Relaxed point defects in Ca2Rh2Zn (Immm)

Each is one defect in a periodic cell, named by the atoms that it adds and removes. Nearby atoms may have rearranged, and its site needn't be the most stable one. Unless it was free, the lattice is the bulk crystal's, which may come from another functional.

One Ca vacancy (Ca23Rh24Zn12), relaxed in r2SCAN:
59
Lattice="0 -5.6706 8.6637 0 0 17.3273 -12.2409 0 0" pbc="T T T"
Zn -6.12 0 0.013
Ca -8.144 0 2.59
Ca -4.097 0 2.59
Zn -8.168 -2.826 4.348
Zn -4.073 -2.826 4.348
Rh -6.12 -1.341 4.341
Zn 0 -2.812 4.354
Rh -10.186 -1.325 4.359
Rh -2.055 -1.325 4.359
Ca 0 0 6.018
Ca -8.177 0 6.106
Ca -4.064 0 6.106
Ca -10.205 -2.832 6.893
Ca -6.12 -2.828 6.922
Ca -2.036 -2.832 6.893
Rh 0 -4.197 8.546
Rh 0 -1.502 8.645
Rh -8.165 -4.168 8.683
Rh -4.076 -4.168 8.683
Rh -8.174 -1.51 8.687
Rh -4.067 -1.51 8.687
Zn -10.208 0 8.664
Zn -6.12 0 8.673
Zn -2.033 0 8.664
Ca -10.306 -2.98 10.44
Ca -1.935 -2.98 10.44
Ca -6.12 -2.818 10.443
Ca -8.211 0 11.224
Ca -4.03 0 11.224
Ca 0 0 11.203
Rh -10.186 -4.346 13.023
Rh -6.12 -4.33 13.005
Rh -2.055 -4.346 13.023
Zn 0 -2.859 13.017
Zn -8.168 -2.844 13.011
Zn -4.073 -2.844 13.011
Rh -10.211 -1.342 12.967
Rh -6.12 -1.332 13.003
Rh -2.03 -1.342 12.967
Ca 0 0 14.707
Ca -8.165 0 14.75
Ca -4.076 0 14.75
Ca -10.205 -2.838 15.557
Ca -6.12 -2.843 15.585
Ca -2.036 -2.838 15.557
Rh 0 -1.474 17.21
Rh 0 -4.168 17.309
Rh -8.165 -1.502 17.346
Rh -4.076 -1.502 17.346
Zn -10.2 0 17.304
Zn -2.041 0 17.304
Rh -8.174 -4.16 17.351
Rh -4.067 -4.16 17.351
Ca -6.12 -2.853 19.107
Ca -10.306 -2.69 19.103
Ca -1.935 -2.69 19.103
Rh -10.211 -4.328 21.63
Rh -2.03 -4.328 21.63
Rh -6.12 -4.339 21.667

One Rh vacancy (Ca24Rh23Zn12), relaxed in r2SCAN:
59
Lattice="0 -5.6706 8.6637 0 0 17.3273 -12.2409 0 0" pbc="T T T"
Ca 0 -0.06 2.589
Rh -10.197 -1.333 4.34
Rh -6.12 -1.335 4.338
Rh -2.044 -1.333 4.34
Zn -8.16 -2.839 4.35
Zn -4.081 -2.839 4.35
Zn 0 -2.832 4.374
Ca -8.151 -0.004 6.085
Ca -4.09 -0.004 6.085
Ca -10.209 -2.803 6.918
Ca -6.12 -2.835 6.908
Ca -2.032 -2.803 6.918
Zn -6.12 -5.658 8.664
Rh -8.215 -4.18 8.664
Rh -4.026 -4.18 8.664
Rh -8.174 -1.516 8.664
Rh -4.067 -1.516 8.664
Rh 0 -1.332 8.664
Zn -6.12 -0.017 8.664
Ca -10.209 -2.803 10.409
Ca -6.12 -2.835 10.419
Ca -2.032 -2.803 10.409
Ca -8.165 -5.661 11.229
Ca -4.076 -5.661 11.229
Ca -8.151 -0.004 11.242
Ca -4.09 -0.004 11.242
Rh -10.211 -4.335 12.95
Rh -2.03 -4.335 12.95
Rh -6.12 -4.34 12.986
Zn -8.16 -2.839 12.977
Zn -4.081 -2.839 12.977
Zn 0 -2.832 12.954
Rh -10.197 -1.333 12.987
Rh -6.12 -1.335 12.989
Rh -2.044 -1.333 12.987
Ca 0 -5.651 14.726
Ca 0 -0.06 14.738
Ca -10.174 -2.847 15.546
Ca -2.067 -2.847 15.546
Ca -6.12 -2.829 15.551
Zn -10.161 -5.625 17.327
Zn -2.08 -5.625 17.327
Rh -8.136 -4.163 17.327
Rh -4.105 -4.163 17.327
Rh 0 -4.139 17.327
Rh -8.134 -1.519 17.327
Rh -4.107 -1.519 17.327
Rh 0 -1.503 17.327
Zn -10.192 -0.077 17.327
Zn -2.049 -0.077 17.327
Ca -10.174 -2.847 19.109
Ca -6.12 -2.829 19.104
Ca -2.067 -2.847 19.109
Ca 0 -5.651 19.929
Rh -10.211 -4.335 21.705
Rh -6.12 -4.34 21.669
Rh -2.03 -4.335 21.705
Ca -8.165 -5.661 23.426
Ca -4.076 -5.661 23.426

One Zn vacancy (Ca24Rh24Zn11), relaxed in r2SCAN:
59
Lattice="0 -5.6706 8.6637 0 0 17.3273 -12.2409 0 0" pbc="T T T"
Zn -10.202 -0.02 0.034
Zn -6.124 -0.008 0.021
Zn -2.04 -0.008 0.014
Ca -8.176 -0.046 2.584
Ca -4.069 -0.003 2.564
Zn -4.057 -2.817 4.329
Rh -10.212 -1.52 4.329
Rh -6.125 -1.348 4.329
Rh -2.004 -1.306 4.329
Ca -8.176 -0.046 6.074
Ca -4.069 -0.003 6.093
Ca -10.209 -2.867 6.923
Ca -6.11 -2.842 6.913
Ca -2.041 -2.842 6.889
Rh -0.004 -1.508 8.617
Zn -10.202 -0.02 8.624
Zn -6.124 -0.008 8.637
Zn -2.04 -0.008 8.644
Rh -12.233 -4.193 8.659
Rh -8.18 -4.18 8.716
Rh -4.078 -4.174 8.671
Rh -8.162 -1.521 8.651
Rh -4.077 -1.515 8.655
Ca -6.129 -2.855 10.432
Ca -1.982 -2.852 10.424
Ca -10.27 -2.805 10.439
Ca -8.144 -0.002 11.204
Ca -4.079 -0.02 11.203
Ca -0.025 -0.033 11.235
Ca -12.226 -5.666 11.266
Rh -6.172 -4.387 12.992
Rh -2.029 -4.294 12.992
Zn -4.144 -2.869 12.992
Rh -12.195 -2.751 12.992
Zn -8.096 -2.79 12.992
Rh -10.118 -1.359 12.992
Rh -2.094 -1.404 12.992
Rh -6.091 -1.288 12.992
Ca -12.226 -5.666 14.718
Ca -8.144 -0.002 14.781
Ca -4.079 -0.02 14.782
Ca -0.025 -0.033 14.75
Ca -10.27 -2.805 15.546
Ca -6.129 -2.855 15.553
Ca -1.982 -2.852 15.561
Rh -12.233 -4.193 17.326
Rh -8.18 -4.18 17.269
Rh -4.078 -4.174 17.314
Rh -8.162 -1.521 17.333
Rh -4.077 -1.515 17.33
Rh -0.004 -1.508 17.368
Ca -10.209 -2.867 19.061
Ca -6.11 -2.842 19.072
Ca -2.041 -2.842 19.096
Rh -10.204 -4.376 21.656
Rh -2.08 -4.39 21.656
Rh -6.083 -4.327 21.656
Zn -8.125 -2.891 21.656
Zn -0.048 -2.912 21.656
